Relaxed structures: Pnma Sb2S3(100) on R-3m Ba3As2O8(01-12)

2 cells of Sb2S3(100) on 2 of Ba3As2O8(01-12), with [010] along [01-1-1]; the film is strained by +2.5% and +1.7% in the plane and −1.4% along its normal. The learned potential PET-MAD placed the film on the substrate, for up to three pairs of terminations. DFT then relaxed up to 6 Å on each side of the interface, with the rest of the substrate held and the rest of the film rigid, and the same atoms of each slab alone.

The strained slab of Pnma Sb2S3(100) alone (48 S and 32 Sb atoms), relaxed in r2SCAN+rVV10:
80
Lattice="0 7.8091 0 -11.5038 0 0 0 0 34.56" pbc="T T F"
S -1.253 2.51 6.548
S -1.253 6.414 6.548
Sb -2.933 0.56 7.2
Sb -2.933 4.465 7.2
S -9.889 0.558 7.296
S -9.889 4.463 7.296
S -4.792 2.508 8.258
S -4.792 6.413 8.257
Sb -11.027 2.511 8.434
Sb -11.027 6.415 8.434
Sb -7.104 0.559 9.139
Sb -7.104 4.464 9.139
S -2.082 0.557 9.476
S -2.081 4.462 9.476
S -8.415 2.509 10.152
S -8.415 6.413 10.152
Sb -3.828 2.511 10.51
Sb -3.828 6.415 10.509
S -5.617 0.557 11.141
S -5.617 4.461 11.141
S -11.29 2.526 12.155
S -11.29 6.43 12.155
Sb -9.539 0.609 12.797
Sb -9.539 4.513 12.797
S -2.608 0.558 13.071
S -2.608 4.463 13.071
S -7.774 2.522 13.869
S -7.774 6.426 13.869
Sb -1.347 2.513 14.122
Sb -1.347 6.417 14.122
Sb -5.409 0.59 14.796
Sb -5.409 4.494 14.796
S -10.504 0.576 15.056
S -10.504 4.48 15.056
S -4.155 2.542 15.85
S -4.155 6.446 15.85
Sb -8.734 2.49 16.133
Sb -8.734 6.395 16.133
S -6.978 0.575 16.757
S -6.978 4.48 16.757
S -1.233 2.532 17.797
S -1.233 6.436 17.797
Sb -2.986 0.546 18.437
Sb -2.986 4.45 18.437
S -9.918 0.589 18.715
S -9.918 4.494 18.715
S -4.76 2.529 19.499
S -4.76 6.433 19.499
Sb -11.176 2.545 19.765
Sb -11.176 6.45 19.765
Sb -7.115 0.564 20.433
Sb -7.115 4.468 20.433
S -2.025 0.569 20.698
S -2.025 4.473 20.698
S -8.37 2.512 21.485
S -8.37 6.417 21.485
Sb -3.799 2.553 21.758
Sb -3.799 6.458 21.758
S -5.552 0.574 22.398
S -5.552 4.479 22.398
S -11.373 2.511 23.412
S -11.373 6.415 23.412
Sb -9.6 0.567 24.057
Sb -9.6 4.471 24.057
S -2.667 0.562 24.416
S -2.667 4.466 24.416
S -7.864 2.509 25.082
S -7.864 6.413 25.082
Sb -1.344 2.518 25.419
Sb -1.344 6.422 25.419
Sb -5.281 0.561 26.134
Sb -5.281 4.465 26.134
S -10.589 0.562 26.299
S -10.589 4.466 26.299
S -4.172 2.509 27.289
S -4.172 6.414 27.289
Sb -8.715 2.521 27.357
Sb -8.715 6.426 27.357
S -7.042 0.565 28.005
S -7.042 4.47 28.005
